Relaxed structures: P21/c Ca3WO6(10-1) on I-42d CuInSe2(110)

2 cells of Ca3WO6(10-1) on 2 of CuInSe2(110), with [101] along [1-10]; the film is strained by +2.7% and −0.1% in the plane and −0.8% along its normal. The learned potential PET-MAD placed the film on the substrate, for up to three pairs of terminations. DFT then relaxed up to 6 Å on each side of the interface, with the rest of the substrate held and the rest of the film rigid, and the same atoms of each slab alone.

The interface (42 Ca, 22 Cu, 22 In, 84 O, 44 Se and 14 W atoms), relaxed in r2SCAN+rVV10:
228
Lattice="4.7131 6.689 0 -9.4933 6.689 0 0 0 56" pbc="T T F"
Se -6.941 7.616 7.612
Se 0.162 7.616 7.612
Se -2.388 4.078 7.778
Se -4.778 10.767 7.778
In -9.012 6.515 8.483
In -1.908 6.515 8.483
Cu -6.826 9.763 8.5
Cu 0.277 9.763 8.5
Cu -6.184 6.815 9.72
Cu 0.919 6.815 9.72
Se -5.91 4.343 9.824
Se 1.193 4.343 9.824
In -1.187 3.265 9.925
In -3.577 9.954 9.925
Se -3.761 7.378 10.056
Se 3.342 7.378 10.056
Se -7.209 7.451 11.824
Se -0.106 7.451 11.824
In -4.744 3.377 11.948
In 2.359 3.377 11.948
Cu -2.399 6.683 11.931
Cu 4.705 6.683 11.931
Se -2.302 4.273 12.082
Se -4.692 10.962 12.082
Se -1.115 0.937 13.872
Se -3.506 7.626 13.872
Cu -1.195 3.345 13.996
In -5.942 6.689 13.996
In 1.161 6.689 13.996
Cu -3.585 10.034 13.996
Se 1.099 4.08 14.119
Se -1.291 10.769 14.119
Se -2.453 4.08 15.918
Se -4.843 10.769 15.918
In 0 0 16.041
Cu -4.747 3.344 16.041
Cu 2.357 3.344 16.041
In -2.39 6.689 16.041
Se -7.057 7.626 16.165
Se 0.046 7.626 16.165
Se -5.862 4.282 17.964
Se 1.241 4.282 17.964
In -1.195 3.345 18.087
Cu -5.942 6.689 18.087
Cu 1.161 6.689 18.087
In -3.585 10.034 18.087
Se -3.648 7.424 18.211
Se 3.455 7.424 18.211
Se -7.199 7.424 20.009
Se -0.096 7.424 20.009
Cu 0 0 20.133
In -4.747 3.344 20.133
In 2.357 3.344 20.133
Cu -2.39 6.689 20.133
Se -2.31 4.282 20.256
Se -4.701 10.971 20.256
Se -1.115 0.937 22.055
Se -3.506 7.626 22.055
Cu -1.195 3.345 22.179
In -5.942 6.689 22.179
In 1.161 6.689 22.179
Cu -3.585 10.034 22.179
Se 1.099 4.08 22.302
Se -1.291 10.769 22.302
Se -2.496 4.088 24.061
Se -4.839 10.752 24.092
Cu 2.365 3.355 24.219
In -2.378 6.7 24.224
Cu -0.062 10.008 24.229
In -4.772 13.361 24.23
Se -7.054 7.643 24.344
Se 0.064 7.617 24.367
In -1.118 3.266 26.096
Se -5.931 4.341 26.089
Se 1.247 4.329 26.122
Cu -5.946 6.743 26.278
Cu 1.169 6.742 26.328
In -3.62 9.998 26.274
Se -3.622 7.394 26.419
Se 3.5 7.392 26.428
Cu -1.962 6.562 27.877
In -4.636 3.344 28.07
In -7.248 9.86 28.208
Se -2.153 4.21 28.3
Cu -9.4 6.767 28.335
Se -7.016 7.312 28.332
Se 0.137 7.477 28.383
Se -4.845 10.978 28.351
O 1.069 3.613 30.025
O -5.127 3.777 30.029
O -0.405 0.438 30.184
O -3.646 7.007 30.24
Ca 2.494 8.157 30.665
Ca -2.197 11.53 30.803
Ca -1.184 8.432 30.933
Ca -3.259 4.81 30.974
O 1.443 6.056 30.963
Ca -8.04 8.018 31.01
Ca -5.837 11.86 31.023
O -3.329 9.492 31.075
W 0.207 4.721 31.282
W -4.544 8.097 31.372
O -1.187 3.425 31.533
O -1.112 6.044 31.61
O -5.939 9.403 31.568
O -5.925 6.773 31.675
O 0.775 8.736 32.219
O -3.905 12.139 32.245
O -1.359 10.324 32.814
O 0.936 4.368 32.895
O 3.332 6.87 32.861
O -3.819 7.792 33.007
O -3.665 4.684 33.223
O -8.476 8.044 33.248
Ca 1.218 6.727 33.678
W 0.18 9.724 33.738
Ca -3.462 10.109 33.69
Ca -2.169 6.382 33.819
Ca -6.896 9.695 33.796
W -4.581 13.067 33.77
Ca -0.746 2.837 33.877
Ca -5.479 6.165 33.924
O -0.669 8.059 34.339
O -5.385 11.368 34.345
O -2.911 2.479 34.682
O -7.662 5.827 34.714
O -0.959 4.909 34.991
O -5.736 8.236 35.021
O -0.401 0.559 35.353
O -5.147 3.903 35.353
O 1.143 3.263 35.605
O -3.604 6.607 35.605
O 1.483 5.965 35.898
O -3.264 9.309 35.898
Ca -3.128 4.427 36.419
Ca -7.875 7.771 36.419
W 0.179 4.668 36.519
W -4.567 8.013 36.519
Ca 2.538 8.012 36.52
Ca -2.209 11.356 36.52
Ca -1.256 8.252 36.624
Ca -6.003 11.597 36.624
O -1.121 3.369 37.141
O -5.867 6.713 37.141
O -0.784 6.071 37.435
O -5.531 9.416 37.435
O 0.763 8.775 37.688
O -3.984 12.12 37.688
O 1.247 4.425 38.089
O -3.499 7.77 38.089
O 3.271 6.785 38.344
O -1.475 10.129 38.344
O -3.756 4.673 38.637
O -8.503 8.018 38.637
Ca 1.058 6.499 39.155
Ca -3.689 9.843 39.155
Ca -2.184 6.357 39.259
Ca -6.931 9.701 39.259
W 0.174 9.699 39.258
W -4.573 13.044 39.258
Ca -0.678 2.866 39.358
Ca -5.424 6.211 39.358
O -0.612 8.036 39.88
O -5.359 11.38 39.88
O -2.89 2.579 40.17
O -7.637 5.923 40.17
O -0.871 4.94 40.427
O -5.618 8.284 40.427
O -0.381 0.587 40.827
O -5.127 3.932 40.827
O 1.163 3.291 41.079
O -3.584 6.636 41.079
O 1.503 5.993 41.372
O -3.243 9.338 41.372
Ca -3.108 4.455 41.893
Ca -7.855 7.8 41.893
W 0.2 4.697 41.993
W -4.547 8.041 41.993
Ca 2.558 8.04 41.995
Ca -2.188 11.385 41.995
Ca -1.236 8.28 42.098
Ca -5.982 11.625 42.098
O -1.101 3.397 42.615
O -5.847 6.742 42.615
O -0.764 6.1 42.91
O -5.511 9.444 42.91
O 0.783 8.804 43.163
O -3.963 12.149 43.163
O 1.341 4.449 43.516
O -3.405 7.793 43.516
O 3.286 6.84 43.789
O -1.461 10.184 43.789
O -3.711 4.686 44.132
O -8.458 8.03 44.132
Ca 1.121 6.515 44.608
Ca -3.625 9.86 44.608
Ca -0.851 2.65 44.781
Ca -5.598 5.994 44.781
Ca -2.199 6.354 44.755
Ca -6.946 9.698 44.755
W 0.17 9.698 44.755
W -4.576 13.042 44.755
O -0.605 8.024 45.331
O -5.352 11.368 45.331
O -0.557 4.924 45.589
O -5.304 8.268 45.589
O -2.95 2.538 45.68
O -7.697 5.882 45.68
O -0.458 0.687 46.201
O -5.204 4.031 46.201
O 1.574 3.296 47.026
O 1.656 5.887 46.952
O -3.173 6.641 47.026
O -3.091 9.232 46.952
W 0.184 4.62 47.217
W -4.563 7.965 47.217
Ca -3.295 4.235 47.552
Ca -8.041 7.58 47.552
Ca -1.083 7.978 47.594
Ca 2.392 7.987 47.621
Ca -5.83 11.323 47.594
Ca -2.355 11.332 47.621
O -0.989 3.239 47.66
O -5.736 6.583 47.66
O -0.565 5.758 48.381
O -5.312 9.103 48.381
O 0.642 9.077 48.374
O -4.105 12.422 48.374

The strained slab of P21/c Ca3WO6(10-1) alone (42 Ca, 84 O and 14 W atoms), relaxed in r2SCAN+rVV10:
140
Lattice="4.7131 6.689 0 -9.4933 6.689 0 0 0 32" pbc="T T F"
O -0.24 0.299 6.901
O -4.987 3.643 6.901
O 0.929 3.594 6.864
O -3.818 6.938 6.864
O 1.404 6.112 7.599
O -3.343 9.457 7.6
Ca -3.261 4.731 7.657
Ca -8.007 8.075 7.657
Ca 2.731 8.063 7.657
Ca -1.038 8.478 7.708
Ca -2.015 11.408 7.656
Ca -5.784 11.823 7.708
W 0.219 4.742 8.036
W -4.527 8.087 8.036
O -1.166 6.068 8.22
O -5.913 9.413 8.22
O -1.254 3.478 8.347
O -6 6.822 8.347
O 0.862 8.665 9.063
O -3.885 12.01 9.063
O 3.343 6.804 9.585
O -1.403 10.148 9.585
O 0.973 4.431 9.658
O -3.774 7.776 9.658
O -3.747 4.681 9.925
O -8.494 8.025 9.925
Ca -2.15 6.354 10.513
Ca 1.244 6.703 10.481
Ca -6.897 9.698 10.513
W 0.201 9.695 10.508
Ca -3.502 10.048 10.481
W -4.546 13.04 10.508
Ca -0.715 2.855 10.655
Ca -5.462 6.199 10.655
O -0.63 8.015 11.134
O -5.377 11.36 11.134
O -2.881 2.524 11.473
O -7.628 5.869 11.473
O -0.94 4.913 11.739
O -5.687 8.257 11.739
O -0.379 0.553 12.1
O -5.126 3.898 12.1
O 1.164 3.258 12.352
O -3.583 6.602 12.352
O 1.504 5.96 12.645
O -3.242 9.304 12.645
Ca -3.107 4.421 13.166
Ca -7.854 7.766 13.166
W 0.201 4.663 13.266
W -4.546 8.008 13.266
Ca 2.559 8.006 13.268
Ca -2.187 11.351 13.268
Ca -1.235 8.247 13.371
Ca -5.981 11.591 13.371
O -1.1 3.363 13.888
O -5.846 6.708 13.888
O -0.763 6.066 14.183
O -5.509 9.411 14.183
O 0.784 8.77 14.435
O -3.962 12.115 14.435
O 1.269 4.42 14.836
O -3.478 7.764 14.836
O 3.293 6.779 15.092
O -1.454 10.124 15.092
O -3.735 4.668 15.384
O -8.481 8.012 15.384
Ca 1.079 6.494 15.903
Ca -3.667 9.838 15.903
Ca -2.163 6.351 16.006
Ca -6.91 9.696 16.006
W 0.195 9.694 16.006
W -4.552 13.038 16.006
Ca -0.656 2.861 16.105
Ca -5.403 6.205 16.105
O -0.591 8.03 16.628
O -5.338 11.375 16.628
O -2.869 2.573 16.918
O -7.615 5.918 16.918
O -0.85 4.934 17.175
O -5.596 8.279 17.175
O -0.359 0.582 17.575
O -5.106 3.926 17.575
O 1.184 3.286 17.826
O -3.563 6.631 17.826
O 1.524 5.988 18.119
O -3.222 9.333 18.119
Ca -3.087 4.45 18.641
Ca -7.834 7.794 18.641
W 0.221 4.691 18.741
W -4.526 8.036 18.741
Ca 2.579 8.035 18.742
Ca -2.167 11.379 18.742
Ca -1.214 8.275 18.846
Ca -5.961 11.62 18.846
O -1.079 3.392 19.363
O -5.826 6.736 19.363
O -0.743 6.095 19.657
O -5.489 9.439 19.657
O 0.804 8.799 19.91
O -3.942 12.143 19.91
O 1.363 4.444 20.264
O -3.384 7.788 20.264
O 3.307 6.834 20.537
O -1.44 10.179 20.537
O -3.69 4.681 20.88
O -8.437 8.025 20.88
Ca 1.143 6.51 21.355
Ca -3.604 9.854 21.355
Ca -0.83 2.644 21.529
Ca -5.576 5.989 21.529
Ca -2.178 6.349 21.503
Ca -6.925 9.693 21.503
W 0.192 9.692 21.503
W -4.555 13.037 21.503
O -0.584 8.019 22.079
O -5.331 11.363 22.079
O -0.536 4.918 22.337
O -5.282 8.263 22.337
O -2.929 2.532 22.427
O -7.675 5.877 22.427
O -0.436 0.681 22.948
O -5.183 4.026 22.948
O 1.677 5.882 23.699
O -3.07 9.227 23.699
O 1.595 3.291 23.773
O -3.152 6.636 23.773
W 0.205 4.615 23.965
W -4.541 7.959 23.965
Ca -3.273 4.23 24.3
Ca -8.02 7.574 24.3
Ca -1.062 7.973 24.341
Ca -5.809 11.317 24.341
O -0.968 3.234 24.408
O -5.714 6.578 24.408
Ca 2.413 7.982 24.368
Ca -2.334 11.326 24.368
O -0.544 5.753 25.128
O -5.29 9.097 25.128
O 0.663 9.072 25.122
O -4.083 12.416 25.122

The interface (42 Ca, 22 Cu, 22 In, 84 O, 44 Se and 14 W atoms), relaxed in r2SCAN+rVV10:
228
Lattice="4.7131 6.689 0 -9.4933 6.689 0 0 0 56" pbc="T T F"
Se -6.941 7.616 7.364
Se 0.162 7.616 7.364
Se -2.388 4.078 7.531
Se -4.778 10.767 7.531
In -9.012 6.515 8.235
In -1.908 6.515 8.235
Cu -6.826 9.763 8.252
Cu 0.277 9.763 8.252
Cu -6.184 6.815 9.473
Cu 0.919 6.815 9.473
Se -5.91 4.343 9.576
Se 1.193 4.343 9.576
In -1.187 3.265 9.678
In -3.577 9.954 9.678
Se -3.761 7.378 9.808
Se 3.342 7.378 9.808
Se -7.209 7.451 11.576
Se -0.106 7.451 11.576
In -4.744 3.377 11.7
In 2.359 3.377 11.7
Cu -2.399 6.683 11.683
Cu 4.705 6.683 11.683
Se -2.302 4.273 11.834
Se -4.692 10.962 11.834
Se -1.115 0.937 13.624
Se -3.506 7.626 13.624
Cu -1.195 3.345 13.748
In -5.942 6.689 13.748
In 1.161 6.689 13.748
Cu -3.585 10.034 13.748
Se 1.099 4.08 13.872
Se -1.291 10.769 13.872
Se -2.453 4.08 15.67
Se -4.843 10.769 15.67
In 0 0 15.794
Cu -4.747 3.344 15.794
Cu 2.357 3.344 15.794
In -2.39 6.689 15.794
Se -7.057 7.626 15.917
Se 0.046 7.626 15.917
Se -5.862 4.282 17.716
Se 1.241 4.282 17.716
In -1.195 3.345 17.839
Cu -5.942 6.689 17.839
Cu 1.161 6.689 17.839
In -3.585 10.034 17.839
Se -3.648 7.424 17.963
Se 3.455 7.424 17.963
Se -7.199 7.424 19.762
Se -0.096 7.424 19.762
Cu 0 0 19.885
In -4.747 3.344 19.885
In 2.357 3.344 19.885
Cu -2.39 6.689 19.885
Se -2.31 4.282 20.009
Se -4.701 10.971 20.009
Se -1.115 0.937 21.807
Se -3.506 7.626 21.807
Cu -1.195 3.345 21.931
In -5.942 6.689 21.931
In 1.161 6.689 21.931
Cu -3.585 10.034 21.931
Se 1.099 4.08 22.054
Se -1.291 10.769 22.054
Se -4.877 10.76 23.786
Se -2.475 4.117 23.861
Cu -7.129 9.912 23.919
Cu -4.764 3.416 24.028
In -9.448 6.704 23.965
In -2.436 6.703 24.01
Se -0.006 7.687 24.036
Se -6.976 7.543 24.183
Se 1.218 4.264 25.749
Cu 1.235 6.648 25.78
In -3.536 9.911 25.856
Se -1.316 0.966 25.975
Se -5.87 4.318 25.998
In -1.277 3.59 26.135
Cu -5.954 6.757 26.289
Se -3.558 7.332 26.32
Cu -9.068 6.912 27.279
Se -4.668 11.303 27.669
In 2.476 3.554 27.926
Cu -1.87 6.279 27.89
Se 0.36 7.132 27.905
In -0.427 9.5 27.981
Se -7.147 7.636 28.295
Se -2.611 4.029 28.449
O 1.434 4.679 29.322
O -3.566 8.736 29.516
O -1.558 6.804 30.029
O -1.039 9.665 30.014
O -5.886 10.123 30.34
Ca -3.752 11.089 30.389
O 3.712 6.054 30.584
Ca -0.604 4.823 30.662
Ca -0.011 1.426 30.756
Ca -4.741 4.863 30.792
Ca -5.704 7.998 30.829
W -2.534 8.106 30.848
Ca 0.723 8.254 30.95
W 2.443 4.754 30.965
O 1.019 3.343 31.443
O -3.8 6.88 31.513
O 1.152 6.112 31.607
O -6.658 5.736 31.704
O -1.867 2.159 31.873
O -3.248 9.582 31.942
O -1.198 8.045 32.292
O -4.035 3.669 32.504
O 3.047 4.525 32.727
O -8.797 7.157 32.653
O -1.615 4.792 32.849
O -6.284 8.136 32.99
W -2.397 3.142 33.449
W -7.209 6.497 33.448
Ca 3.226 6.712 33.405
Ca -1.503 10.025 33.43
Ca -0.08 6.496 33.538
Ca -4.808 9.88 33.545
Ca 1.443 2.954 33.632
Ca -3.346 6.258 33.715
O 1.464 8.185 34.058
O -3.272 11.553 34.06
O -5.555 5.9 34.325
O -0.812 2.656 34.383
O 1.137 5.043 34.743
O -3.557 8.363 34.701
O -3.033 4.025 35.064
O -7.779 7.37 35.064
O -1.489 6.73 35.316
O -6.236 10.074 35.316
O 3.598 6.087 35.609
O -1.149 9.432 35.609
Ca -1.014 4.549 36.13
Ca -5.76 7.893 36.13
Ca -0.06 1.445 36.232
Ca -4.807 4.789 36.232
W 2.294 4.79 36.23
W -2.452 8.135 36.23
Ca 0.859 8.374 36.336
Ca -3.888 11.719 36.336
O 0.994 3.491 36.852
O -3.753 6.835 36.852
O 1.331 6.194 37.147
O -3.416 9.538 37.147
O -1.835 2.209 37.4
O -6.582 5.553 37.4
O -1.384 7.892 37.8
O -6.131 11.236 37.8
O -4.074 3.562 38.056
O -8.82 6.907 38.056
O -1.641 4.795 38.348
O -6.388 8.14 38.348
Ca 3.173 6.621 38.867
Ca -1.574 9.966 38.867
W -2.425 3.132 38.97
W -7.171 6.477 38.97
Ca -0.069 6.479 38.971
Ca -4.816 9.823 38.971
Ca 1.437 2.989 39.069
Ca -3.309 6.333 39.069
O 1.502 8.158 39.592
O -3.244 11.502 39.592
O -0.775 2.701 39.882
O -5.522 6.045 39.882
O 1.244 5.062 40.139
O -3.503 8.407 40.139
O -3.012 4.054 40.539
O -7.759 7.398 40.539
O -1.469 6.758 40.791
O -6.216 10.103 40.791
O 3.618 6.116 41.084
O -1.128 9.46 41.084
Ca -0.993 4.577 41.605
Ca -5.74 7.922 41.605
Ca -0.04 1.473 41.706
Ca -4.787 4.818 41.706
W 2.314 4.819 41.705
W -2.432 8.164 41.705
Ca 0.879 8.403 41.81
Ca -3.868 11.747 41.81
O 1.014 3.519 42.327
O -3.732 6.864 42.327
O 1.351 6.222 42.621
O -3.396 9.567 42.621
O -1.815 2.237 42.874
O -6.562 5.582 42.874
O -1.345 7.907 43.235
O -6.091 11.252 43.235
O -4.057 3.583 43.619
O -8.804 6.927 43.619
O -1.635 4.779 43.903
O -6.381 8.123 43.903
Ca -0.052 6.445 44.328
Ca -4.799 9.789 44.328
W -2.422 3.088 44.463
W -7.168 6.433 44.463
Ca 3.118 6.5 44.475
Ca -1.628 9.844 44.475
Ca 1.501 3.098 44.569
Ca -3.245 6.442 44.569
O 1.487 8.13 45.031
O -3.26 11.474 45.031
O -0.727 2.615 45.327
O -5.473 5.959 45.327
O 1.286 5.13 45.542
O -3.461 8.474 45.542
O -1.358 6.852 46.147
O -6.105 10.197 46.147
O -2.873 3.893 46.198
O -7.62 7.238 46.198
O 3.576 6.2 46.695
O -1.171 9.544 46.695
Ca -0.764 4.748 46.802
Ca -5.511 8.092 46.802
Ca 0.037 1.4 47.024
Ca -4.71 4.745 47.024
Ca 0.511 7.946 47.118
Ca -4.236 11.29 47.118
W 2.255 4.767 47.368
W -2.492 8.112 47.368
O 0.999 3.369 47.585
O -3.748 6.713 47.585
O 1.1 5.995 48.046
O -3.647 9.34 48.046
O -1.305 7.793 48.643
O -6.052 11.137 48.643

The strained slab of P21/c Ca3WO6(10-1) alone (42 Ca, 84 O and 14 W atoms), relaxed in r2SCAN+rVV10:
140
Lattice="4.7131 6.689 0 -9.4933 6.689 0 0 0 33.6" pbc="T T F"
O 1.175 5.137 7.123
O -3.572 8.482 7.122
O -1.221 6.973 7.736
O -5.967 10.316 7.737
O 3.593 6.261 8.214
O -1.155 9.607 8.215
W 2.357 4.846 8.41
W -2.39 8.191 8.409
Ca -0.639 5.011 8.642
Ca -5.387 8.353 8.643
Ca -0.125 1.534 8.735
Ca -4.873 4.878 8.736
Ca 0.626 8.221 8.973
Ca -4.12 11.564 8.971
O 1.038 3.415 9.085
O -3.709 6.759 9.084
O -1.968 2.361 9.581
O -6.715 5.712 9.577
O 1.206 6.108 9.619
O -3.541 9.451 9.619
O -1.429 7.831 10.241
O -6.175 11.178 10.241
O -4.117 3.656 10.433
O -8.863 7.004 10.434
O -1.618 4.825 10.738
O -6.364 8.171 10.739
Ca 3.106 6.53 11.19
Ca -1.642 9.871 11.191
Ca 1.495 3.111 11.301
W -2.424 3.184 11.309
W -7.17 6.529 11.309
Ca -3.25 6.458 11.3
Ca -0.086 6.517 11.442
Ca -4.833 9.863 11.442
O 1.498 8.183 11.871
O -3.247 11.528 11.868
O -0.79 2.685 12.158
O -5.536 6.03 12.156
O 1.204 5.054 12.53
O -3.541 8.4 12.53
O -3.035 4.034 12.896
O -7.782 7.378 12.896
O -1.492 6.738 13.148
O -6.238 10.083 13.148
O 3.596 6.096 13.441
O -1.151 9.44 13.441
Ca -1.016 4.557 13.962
Ca -5.763 7.902 13.962
Ca -0.062 1.454 14.063
Ca -4.809 4.798 14.063
W 2.292 4.799 14.062
W -2.455 8.144 14.062
Ca 0.857 8.383 14.167
Ca -3.89 11.727 14.167
O 0.992 3.499 14.684
O -3.755 6.844 14.684
O 1.329 6.202 14.978
O -3.418 9.547 14.978
O -1.838 2.217 15.231
O -6.584 5.562 15.231
O -1.387 7.9 15.632
O -6.133 11.245 15.632
O -4.076 3.571 15.887
O -8.823 6.915 15.887
O -1.644 4.804 16.18
O -6.39 8.149 16.18
Ca 3.171 6.63 16.698
Ca -1.576 9.974 16.698
W -2.427 3.141 16.801
W -7.174 6.485 16.801
Ca -0.072 6.488 16.802
Ca -4.818 9.832 16.802
Ca 1.435 2.997 16.901
Ca -3.312 6.342 16.901
O 1.5 8.166 17.423
O -3.247 11.511 17.423
O -0.777 2.709 17.713
O -5.524 6.054 17.713
O 1.242 5.071 17.97
O -3.505 8.415 17.97
O -3.015 4.062 18.37
O -7.761 7.407 18.37
O -1.471 6.767 18.622
O -6.218 10.111 18.622
O 3.616 6.124 18.915
O -1.131 9.469 18.915
Ca -0.996 4.586 19.436
Ca -5.742 7.93 19.436
Ca -0.042 1.482 19.538
Ca -4.789 4.827 19.538
W 2.312 4.828 19.536
W -2.435 8.172 19.536
Ca 0.877 8.411 19.641
Ca -3.87 11.756 19.641
O 1.012 3.528 20.158
O -3.735 6.872 20.158
O 1.349 6.231 20.453
O -3.398 9.575 20.453
O -1.817 2.246 20.706
O -6.564 5.59 20.706
O -1.347 7.916 21.066
O -6.094 11.26 21.066
O -4.06 3.591 21.451
O -8.806 6.936 21.451
O -1.637 4.787 21.735
O -6.384 8.132 21.735
Ca -0.055 6.453 22.159
Ca -4.801 9.798 22.159
W -2.424 3.097 22.295
W -7.171 6.442 22.295
Ca 3.116 6.508 22.306
Ca -1.631 9.853 22.306
Ca 1.499 3.106 22.4
Ca -3.248 6.451 22.4
O 1.484 8.139 22.862
O -3.262 11.483 22.862
O -0.729 2.623 23.158
O -5.476 5.968 23.158
O 1.283 5.138 23.373
O -3.463 8.483 23.373
O -2.875 3.902 24.029
O -1.361 6.861 23.978
O -7.622 7.246 24.029
O -6.107 10.205 23.978
O 3.574 6.209 24.526
O -1.173 9.553 24.526
Ca -0.767 4.757 24.634
Ca -5.513 8.101 24.634
Ca 0.035 1.409 24.856
Ca -4.712 4.753 24.856
Ca 0.508 7.955 24.949
Ca -4.238 11.299 24.949
W 2.252 4.776 25.2
W -2.494 8.12 25.2
O 0.996 3.377 25.416
O -3.75 6.722 25.416
O 1.097 6.004 25.877
O -3.649 9.348 25.877
O -1.308 7.801 26.474
O -6.054 11.146 26.474
